Relaxed surfaces of Sr2C3 (I-43d)

Miller indices refer to the conventional cell with roughly a = 8.9 Å. A slab's termination, or an adsorbate's site, needn't be the most stable one. Unless it was free, the lattice is the bulk crystal's, which may come from another functional.

A (211) slab (36 C and 24 Sr atoms), relaxed in r2SCAN with the first 20 atoms held:
60
Lattice="7.7858 0 0 0 12.7141 0 0 0 25.8347" pbc="T T F"
Sr 4.894 8.809 11.37
Sr 1.001 10.262 11.37
Sr 2.188 3.179 11.79
Sr 6.081 3.179 11.79
C 1.019 0.342 11.987
C 4.912 6.015 11.987
C 0.279 1.248 12.51
C 4.172 5.109 12.51
C 7.507 8.288 12.905
C 3.614 10.783 12.905
C 4.172 1.589 13.102
C 0.279 4.768 13.102
Sr 2.298 7.084 13.205
Sr 6.191 11.987 13.205
C 6.767 9.194 13.428
C 2.874 9.877 13.428
C 4.912 1.589 14.148
C 1.019 4.768 14.148
Sr 2.298 0 14.464
Sr 6.191 6.357 14.464
Sr 2.923 1.898 7.706
Sr 6.816 4.459 7.706
Sr 7.282 9.344 8.079
Sr 3.389 9.727 8.079
C 5.107 7.71 8.37
C 1.214 11.361 8.37
C 6.015 6.882 8.688
C 2.122 12.189 8.688
C 0.989 3.035 9.259
C 4.882 3.322 9.259
Sr 7.398 0.596 9.401
Sr 3.505 5.761 9.401
C 1.486 8.279 9.526
C 5.378 10.793 9.526
C 4.88 2.08 9.586
C 0.987 4.277 9.586
C 2.315 8.012 10.47
C 6.208 11.059 10.47
Sr 7.601 6.383 10.794
Sr 3.709 12.688 10.794
Sr 7.56 2.448 15.085
Sr 3.667 3.909 15.085
Sr 0.717 9.432 15.699
Sr 4.61 9.639 15.699
C 2.646 7.469 15.87
C 6.539 11.602 15.87
C 3.49 6.535 16.038
C 7.383 12.536 16.038
C 2.345 1.883 16.301
C 6.238 4.474 16.301
C 6.392 8.014 16.757
C 2.499 11.057 16.757
Sr 4.931 0.951 17.036
C 1.893 2.871 16.955
C 5.786 3.486 16.955
Sr 1.038 5.406 17.036
C 7.226 7.438 17.503
C 3.333 11.633 17.503
Sr 1.161 0.383 18.112
Sr 5.053 5.974 18.112

A (211) slab (36 C and 24 Sr atoms), relaxed in r2SCAN with the first 20 atoms held:
60
Lattice="7.7858 0 0 0 12.7141 0 0 0 25.991" pbc="T T F"
Sr 3.486 9.536 11.37
Sr 7.378 9.536 11.37
C 6.209 6.699 11.568
C 2.316 12.372 11.568
C 5.47 7.605 12.091
C 1.577 11.467 12.091
C 4.912 1.931 12.485
C 1.019 4.426 12.485
C 1.577 7.946 12.682
C 5.47 11.125 12.682
Sr 7.489 0.727 12.786
Sr 3.596 5.63 12.786
C 4.172 2.837 13.008
C 0.279 3.52 13.008
C 2.316 7.946 13.728
C 6.209 11.125 13.728
Sr 3.596 0 14.045
Sr 7.489 6.357 14.045
Sr 4.894 8.809 14.621
Sr 1.001 10.262 14.621
C 2.433 1.327 7.562
C 6.326 5.03 7.562
Sr 4.624 3.035 7.658
Sr 0.731 3.322 7.658
C 3.081 1.003 8.598
C 6.974 5.354 8.598
Sr 4.845 7.125 8.941
Sr 0.952 11.946 8.941
C 6.642 1.863 9.05
C 2.749 4.494 9.05
C 2.389 8.348 9.142
C 6.282 10.723 9.142
C 1.575 9.275 9.366
C 5.468 9.797 9.366
C 7.49 1.619 9.972
C 3.597 4.738 9.972
Sr 4.918 0.006 10.27
Sr 1.025 6.351 10.27
Sr 2.301 2.385 10.952
Sr 6.194 3.972 10.952
Sr 5.906 3.124 15.074
Sr 2.013 3.234 15.074
C 1.117 0.481 15.15
C 5.01 5.876 15.15
C 0.287 0.978 15.994
C 4.18 5.379 15.994
C 7.47 8.155 15.986
C 3.577 10.916 15.986
C 6.968 9.171 16.548
C 3.075 9.9 16.548
C 3.804 2.063 16.634
C 7.697 4.294 16.634
Sr 2.268 7.337 16.577
Sr 6.161 11.734 16.577
C 4.785 1.275 16.864
C 0.892 5.082 16.864
Sr 6.308 6.373 17.668
Sr 2.415 12.698 17.668
Sr 7.012 2.224 18.253
Sr 3.119 4.133 18.253

A (321) slab (60 C and 40 Sr atoms), relaxed in r2SCAN with the first 40 atoms held:
100
Lattice="7.7858 0 0 -2.5953 19.4211 0 0 0 28.5127" pbc="T T F"
C 4.172 13.227 11.921
C -2.316 18.082 11.921
C 0.279 13.898 12.05
Sr 4.894 6.302 12.231
Sr 3.596 16.012 12.231
C 4.912 3.442 12.309
Sr 3.596 10.246 12.403
Sr 1.001 7.729 12.505
C 1.577 18.306 12.567
C 4.172 2.454 12.651
C 0.279 2.006 13.168
C -0.279 5.5 13.639
C 1.019 10.356 13.639
Sr -0.297 16.488 13.604
C 2.316 18.108 13.594
Sr 2.298 4.261 13.707
Sr -1.705 13.179 13.982
Sr 2.188 13.179 13.982
C 3.614 7.95 14.111
C 1.019 1.809 14.195
C 6.767 6.291 14.324
C 0.279 11.146 14.324
C 2.874 6.962 14.453
Sr 6.191 9.076 14.633
Sr 4.894 18.787 14.633
C 4.912 15.927 14.711
Sr 6.191 3.309 14.806
Sr 3.596 0.793 14.908
C 4.172 11.37 14.97
C 4.172 14.939 15.054
C 0.279 14.491 15.57
C 3.614 3.42 16.042
Sr 2.298 9.552 16.007
C 4.912 11.172 15.997
C -0.279 17.985 16.042
Sr 2.298 16.746 16.11
Sr 0.89 6.242 16.384
Sr 4.783 6.242 16.384
C 6.209 1.014 16.513
C 1.019 14.294 16.598
Sr 6.696 2.374 7.917
Sr 4.946 17.972 8.824
C 5.437 0.168 8.925
C 5.84 4.686 8.866
Sr -0.417 7.554 9.189
Sr 3.447 7.65 9.249
C 4.046 15.351 9.232
C 0.83 0.994 9.281
C 4.635 1.075 9.323
C 3.024 16.065 9.421
C 5.376 5.653 9.544
C 0.852 2.186 9.741
Sr 3.452 3.505 9.83
Sr 2.481 13.277 9.817
Sr 1.05 17.66 9.845
Sr -1.378 14.614 10.016
C 2.026 10.504 10.064
C 1.518 9.353 10.199
C 1.466 6.065 10.355
C 5.363 8.677 10.834
Sr -0.281 4.13 11.166
C 2.356 5.638 11.175
Sr -0.37 11.118 11.313
C -1.611 17.216 11.28
C 5.086 12.49 11.445
Sr 6.136 0.729 11.618
Sr 2.13 0.69 11.687
C 6.254 8.722 11.751
C 1.16 14.808 11.944
C 2.706 4.2 16.469
C -1.069 18.67 16.795
Sr 0.945 2.223 17.015
Sr -0.261 11.852 17.046
C 6.786 4.357 17.149
C 5.293 0.414 17.189
C 6.682 8.127 17.157
Sr -1.557 15.852 17.235
C -0.283 9.09 17.265
Sr 3.659 13.244 17.345
C 3.001 7.745 17.937
C -0.417 4.44 18.273
C 2.456 10.941 18.286
Sr 4.877 2.855 18.359
Sr 4.875 9.803 18.573
C 3.492 15.731 18.631
C 2.63 6.812 18.713
C -1.609 13.54 18.738
C 2.833 16.81 18.807
C 1.779 11.784 18.941
Sr 0.776 18.727 18.936
Sr 4.767 18.942 18.876
C 5.745 12.405 19.098
C 1.526 1.473 19.531
Sr 1.096 14.371 19.466
C 2.551 2.209 19.552
Sr 1.049 8.996 19.607
C -1.401 17.178 19.861
Sr 1.526 4.697 19.979
C -0.462 16.361 20.06
Sr 5.066 14.954 20.638

A (110) slab (24 C and 16 Sr atoms), relaxed in r2SCAN with the first 15 atoms held:
40
Lattice="7.7858 0 0 -2.5953 7.3405 0 0 0 27.7724" pbc="T T F"
Sr -0.297 5.086 11.741
C 3.614 0.197 12.126
Sr 4.894 2.674 12.468
Sr 3.596 6.345 12.468
C 2.316 3.868 12.809
Sr 1.001 1.415 13.195
C 1.577 4.391 13.715
C 5.47 4.982 14.057
C -1.577 6.028 14.057
C 6.209 1.115 14.399
Sr 1.001 6.921 14.919
C 5.47 1.638 15.305
Sr -0.407 3.67 15.646
Sr 3.486 3.67 15.646
C 1.577 1.638 15.988
C 3.814 2.173 7.731
C 2.656 1.71 7.87
Sr 5.991 3.539 8.403
C -0.191 5.622 8.7
C 0.651 4.796 9.125
Sr 1.979 7.285 9.1
Sr 0.81 0.261 9.24
C 4.092 5.574 9.797
Sr 2.49 3.254 10.019
C 6.411 1.661 10.283
C 4.896 4.904 10.52
C -0.466 2.117 11.066
C 2.798 0.576 11.211
Sr 4.82 6.97 16.387
C 2.237 1.015 16.9
C 2.256 5.875 17.062
C 5.425 4.385 17.583
C 1.796 4.791 17.572
Sr 4.814 1.592 18.025
C -1.336 3.938 18.194
Sr 0.893 2.568 18.938
Sr -0.097 6.282 18.865
C 6.909 0.478 19
C -2.414 7.269 19.417
Sr 3.758 5.189 19.59

A (310) slab (48 C and 32 Sr atoms), relaxed in r2SCAN with the first 35 atoms held:
80
Lattice="8.9902 0 0 -4.4951 14.2148 0 0 0 26.3862" pbc="T T F"
C -2.248 7.665 11.001
C 0 10.409 11.407
Sr 0.514 2.193 11.579
C 6.743 2.69 11.712
C 0 11.624 11.812
Sr 3.981 3.168 11.904
Sr -2.762 10.275 11.904
C 0.483 4.975 11.964
C 1.764 4.975 11.964
Sr 3.981 6.782 12.025
Sr 1.734 13.89 12.025
C 4.495 12.541 12.117
C -2.248 7.26 12.217
Sr 0.514 7.758 12.35
C 4.495 13.756 12.522
C 6.743 2.285 12.927
Sr -1.734 13.565 13
C 2.731 9.24 13.386
C 4.012 9.24 13.386
C 2.248 1.979 13.844
Sr 7.257 4.915 13.772
C 4.495 4.723 14.249
Sr 0.514 10.722 14.422
C -2.248 11.219 14.555
Sr 1.734 4.59 14.747
C 4.495 5.938 14.655
Sr 3.981 11.697 14.747
C 0.483 13.504 14.807
C 1.764 13.504 14.807
Sr 8.476 1.096 14.868
Sr 6.229 8.204 14.868
C 0 6.855 14.96
C 2.248 1.574 15.06
Sr 5.009 2.072 15.193
C 0 8.07 15.365
C -1.461 6.869 7.728
Sr 2.512 1.938 7.903
C -0.299 6.433 7.898
Sr 5.333 8.115 8.46
C -0.004 1.907 8.806
C -2.383 10.687 8.902
C 0.079 3.154 8.993
Sr 6.237 1.939 9.064
C 4.108 3.817 9.098
Sr 1.844 5.445 9.127
Sr -0.224 8.897 9.068
C 2.219 12.338 9.124
Sr -0.444 12.655 9.169
C 2.106 13.586 9.29
C 5.436 10.694 9.38
Sr -4.15 13.402 9.358
C 3.029 7.963 9.555
C 4.645 4.791 9.716
Sr -1.636 5.192 10.039
C 1.943 7.916 10.218
C 2.695 0.582 10.352
C 3.888 0.694 10.812
Sr 2.925 10.46 10.797
C -2.37 10.761 15.755
C -0.615 3.568 15.924
Sr 2.857 8.084 16.028
C 7.195 3.674 16.418
Sr -1.667 13.305 16.501
C 1.626 10.438 16.86
C 2.878 10.681 16.903
C 4.626 13.506 17.118
Sr 4.905 5.041 17.398
C 2.316 5.945 17.412
C 2.168 4.698 17.544
C 5.422 8.037 17.476
C 8.562 0.341 17.596
Sr -0.345 5.757 17.598
Sr -0.646 9.516 17.64
Sr 1.732 13.079 17.554
C 4.462 1 17.81
Sr 1.79 2.162 17.793
C 6.478 7.417 17.784
C 4.573 2.256 17.936
Sr 5.107 10.787 18.093
Sr 7.067 2.252 18.834
